Relaxed point defects in PdTe5 (P2/m)

Each is one defect in a periodic cell, named by the atoms that it adds and removes. Nearby atoms may have rearranged, and its site needn't be the most stable one. Unless it was free, the lattice is the bulk crystal's, which may come from another functional.

One Te vacancy (Pd8Te39), relaxed in r2SCAN+rVV10:
47
Lattice="-10.2222 0 -8.0137 10.2981 -8.275 -0.0555 -10.2981 -8.275 0.0555" pbc="T T T"
Pd -10.224 -8.275 -8.011
Pd -10.224 -4.137 -8.011
Te -1.45 -10.35 -7.071
Te -6.653 -6.206 -7.133
Te -6.634 -14.481 -7.034
Te -6.646 -10.366 -7.034
Te -11.748 -10.338 -7.015
Te -11.769 -6.206 -7.026
Te -1.39 -6.206 -7.012
Te -6.646 -2.047 -7.034
Te -8.883 -12.513 -5.67
Te -3.677 -12.41 -5.724
Te -13.975 -8.277 -5.669
Te -8.813 -8.275 -5.701
Te -3.685 -8.291 -5.737
Te 1.415 -8.175 -5.725
Te -8.813 -4.138 -5.701
Te -3.685 -4.122 -5.737
Te -5.149 -6.206 -4.059
Te -5.073 -14.481 -3.955
Te -10.26 -10.482 -3.979
Te -5.111 -10.344 -4.007
Te 0.038 -10.206 -4.035
Te -10.26 -6.206 -3.979
Te -5.111 -2.069 -4.007
Te -6.537 -12.397 -2.276
Te -1.409 -12.413 -2.313
Te -11.707 -8.275 -2.258
Te -6.546 -8.277 -2.289
Te 3.761 -8.291 -2.332
Te -1.339 -8.175 -2.344
Te -1.339 -4.238 -2.344
Te -6.546 -4.135 -2.289
Te 1.466 -6.206 -1.057
Te -3.577 -10.322 -0.98
Te 1.526 -10.35 -0.998
Te -3.588 -6.206 -0.98
Te -3.577 -2.09 -0.98
Te -3.569 -14.481 -0.881
Te -8.772 -10.338 -0.943
Te -8.751 -6.206 -0.932
Pd -5.149 -12.375 0.028
Pd 0.002 -12.412 -0.002
Pd -5.149 -8.273 0.028
Pd 5.149 -8.312 -0.028
Pd -5.149 -4.139 0.028
Pd -10.297 -8.275 0.053

One Pd vacancy (Pd7Te40), relaxed in r2SCAN+rVV10:
47
Lattice="-10.2222 0 -8.0137 10.2981 -8.275 -0.0555 -10.2981 -8.275 0.0555" pbc="T T T"
Pd -15.374 -8.275 -7.97
Te -6.592 -10.353 -7.056
Te -6.592 -6.197 -7.056
Te -6.635 -14.493 -6.995
Te -1.544 -10.46 -7.041
Te -11.78 -10.314 -7.008
Te -11.78 -6.236 -7.008
Te -1.544 -6.09 -7.041
Te -6.635 -2.057 -6.995
Te -3.609 -12.37 -5.757
Te -3.609 -4.18 -5.757
Te -8.816 -12.402 -5.696
Te -13.933 -8.275 -5.681
Te -8.839 -8.275 -5.7
Te -3.654 -8.275 -5.726
Te 1.523 -8.275 -5.689
Te -8.816 -4.148 -5.696
Te 0.075 -10.326 -4.058
Te 0.075 -6.225 -4.058
Te -5.111 -14.423 -4.007
Te -10.297 -10.326 -3.955
Te -5.111 -10.287 -4.007
Te -5.111 -6.263 -4.007
Te -10.297 -6.225 -3.955
Te -5.111 -2.127 -4.007
Te -6.613 -12.37 -2.257
Te -1.406 -12.402 -2.317
Te -11.746 -8.275 -2.325
Te -6.568 -8.275 -2.287
Te -1.383 -8.275 -2.314
Te 3.71 -8.275 -2.333
Te -6.613 -4.18 -2.257
Te -1.406 -4.148 -2.317
Te -3.587 -14.493 -1.019
Te -8.678 -10.46 -0.973
Te -3.63 -10.353 -0.958
Te 1.558 -10.314 -1.006
Te -3.63 -6.197 -0.958
Te 1.558 -6.236 -1.006
Te -8.678 -6.09 -0.973
Te -3.587 -2.057 -1.019
Pd 0 -12.39 0
Pd 0 -8.275 0
Pd 5.152 -8.275 -0.044
Pd 0 -4.16 0
Pd -5.149 -4.138 0.028
Pd 5.149 -4.138 -0.028
